Relaxed crystal structures

HfNb3C3 (Pm-3m), relaxed in r2SCAN:
{"group": "Pm-3m", "cell": {"a": 4.494}, "sites": [["Hf", "1a", 0, 0, 0], ["Nb", "3c", 0, 0.5, 0.5], ["C", "3d", 0.5, 0, 0]]}

HfNb3C3 (I4132), relaxed in r2SCAN:
{"group": "I4_132", "cell": {"a": 8.997}, "sites": [["Hf", "8b", 0.875, 0.875, 0.875], ["Nb", "24g", 0.125, 0.132, 0.382], ["C", "24h", 0.125, 0.3711, 0.8789]]}

ScNb3C3 (I4132), relaxed in r2SCAN:
{"group": "I4_132", "cell": {"a": 8.998}, "sites": [["Sc", "8b", 0.875, 0.875, 0.875], ["Nb", "24g", 0.125, 0.1346, 0.3846], ["C", "24h", 0.125, 0.3693, 0.8807]]}

CaNb3C3 (I4132), relaxed in r2SCAN:
{"group": "I4_132", "cell": {"a": 9.185}, "sites": [["Ca", "8b", 0.875, 0.875, 0.875], ["Nb", "24g", 0.125, 0.1351, 0.3851], ["C", "24h", 0.125, 0.3604, 0.8896]]}

MgNb3C3 (I4132), relaxed in r2SCAN:
{"group": "I4_132", "cell": {"a": 8.961}, "sites": [["Mg", "8b", 0.875, 0.875, 0.875], ["Nb", "24g", 0.125, 0.1371, 0.3871], ["C", "24h", 0.125, 0.3685, 0.8815]]}

Hf2Nb5C5 (P-1), relaxed in r2SCAN:
{"group": "P-1", "cell": {"a": 5.476, "b": 5.554, "c": 5.508, "alpha": 99.2, "beta": 98.51, "gamma": 100.72}, "sites": [["Hf", "2i", 0.5644, 0.1422, 0.2816], ["Nb", "1a", 0, 0, 0], ["Nb", "2i", 0.1481, 0.2664, 0.5824], ["Nb", "2i", 0.7012, 0.4293, 0.8372], ["C", "1h", 0.5, 0.5, 0.5], ["C", "2i", 0.211, 0.9301, 0.3564], ["C", "2i", 0.6445, 0.7793, 0.0749]]}

Sc2Nb5C5 (P-1), relaxed in r2SCAN:
{"group": "P-1", "cell": {"a": 5.486, "b": 5.528, "c": 5.515, "alpha": 99.28, "beta": 98.05, "gamma": 100.53}, "sites": [["Sc", "2i", 0.5672, 0.1397, 0.2794], ["Nb", "1a", 0, 0, 0], ["Nb", "2i", 0.1515, 0.2644, 0.5771], ["Nb", "2i", 0.695, 0.4253, 0.8319], ["C", "1h", 0.5, 0.5, 0.5], ["C", "2i", 0.2056, 0.9248, 0.3552], ["C", "2i", 0.6478, 0.7745, 0.077]]}

ScNb3C3 (Pm-3m), relaxed in r2SCAN:
{"group": "Pm-3m", "cell": {"a": 4.478}, "sites": [["Sc", "1a", 0, 0, 0], ["Nb", "3c", 0, 0.5, 0.5], ["C", "3d", 0.5, 0, 0]]}

Hf3Nb4C5 (P-1), relaxed in r2SCAN:
{"group": "P-1", "cell": {"a": 5.541, "b": 5.525, "c": 5.575, "alpha": 100.12, "beta": 98.45, "gamma": 99.55}, "sites": [["Hf", "2i", 0.5592, 0.1381, 0.2819], ["Hf", "1a", 0, 0, 0], ["Nb", "2i", 0.1475, 0.2684, 0.5836], ["Nb", "2i", 0.6939, 0.426, 0.8326], ["C", "1h", 0.5, 0.5, 0.5], ["C", "2i", 0.211, 0.9282, 0.3612], ["C", "2i", 0.6456, 0.7762, 0.0756]]}

Hf2TiNb4C5 (P-1), relaxed in r2SCAN:
{"group": "P-1", "cell": {"a": 5.464, "b": 5.526, "c": 5.502, "alpha": 99.47, "beta": 98.54, "gamma": 100.42}, "sites": [["Hf", "2i", 0.5617, 0.1403, 0.2803], ["Ti", "1a", 0, 0, 0], ["Nb", "2i", 0.1474, 0.2667, 0.5841], ["Nb", "2i", 0.7001, 0.4282, 0.8365], ["C", "1h", 0.5, 0.5, 0.5], ["C", "2i", 0.2084, 0.93, 0.3538], ["C", "2i", 0.6504, 0.7815, 0.0737]]}

Hf2TiNb4C5 (P-3m1), relaxed in r2SCAN:
{"group": "P-3m1", "cell": {"a": 3.182, "c": 17.682}, "sites": [["Ti", "1a", 0, 0, 0], ["Nb", "2d", "1/3", "2/3", 0.1373], ["Nb", "2c", 0, 0, 0.2771], ["Hf", "2d", "1/3", "2/3", 0.4247], ["C", "2d", "1/3", "2/3", 0.9284], ["C", "2d", "1/3", "2/3", 0.6561], ["C", "1b", 0, 0, 0.5]]}

Hf2TiNb4C5 (P3m1), relaxed in r2SCAN:
{"group": "P3m1", "cell": {"a": 3.177, "c": 17.717}, "sites": [["Hf", "1a", 0, 0, 0], ["Hf", "1b", "1/3", "2/3", 0.4328], ["Ti", "1c", "2/3", "1/3", 0.5752], ["Nb", "1b", "1/3", "2/3", 0.1461], ["Nb", "1a", 0, 0, 0.2853], ["Nb", "1a", 0, 0, 0.7145], ["Nb", "1c", "2/3", "1/3", 0.8539], ["C", "1c", "2/3", "1/3", 0.0791], ["C", "1c", "2/3", "1/3", 0.352], ["C", "1a", 0, 0, 0.5079], ["C", "1b", "1/3", "2/3", 0.6491], ["C", "1b", "1/3", "2/3", 0.9209]]}

Hf2TiNb4C5 (C2/m), relaxed in r2SCAN:
{"group": "C2/m", "cell": {"a": 13.325, "b": 3.206, "c": 7.828, "beta": 109.89}, "sites": [["Ti", "2a", 0, 0, 0], ["Hf", "4i", 0.4265, 0, 0.289], ["Nb", "4i", 0.1424, 0, 0.407], ["Nb", "4i", 0.2946, 0, 0.8768], ["C", "2c", 0, 0, 0.5], ["C", "4i", 0.1435, 0, 0.9295], ["C", "4i", 0.4293, 0, 0.7869]]}
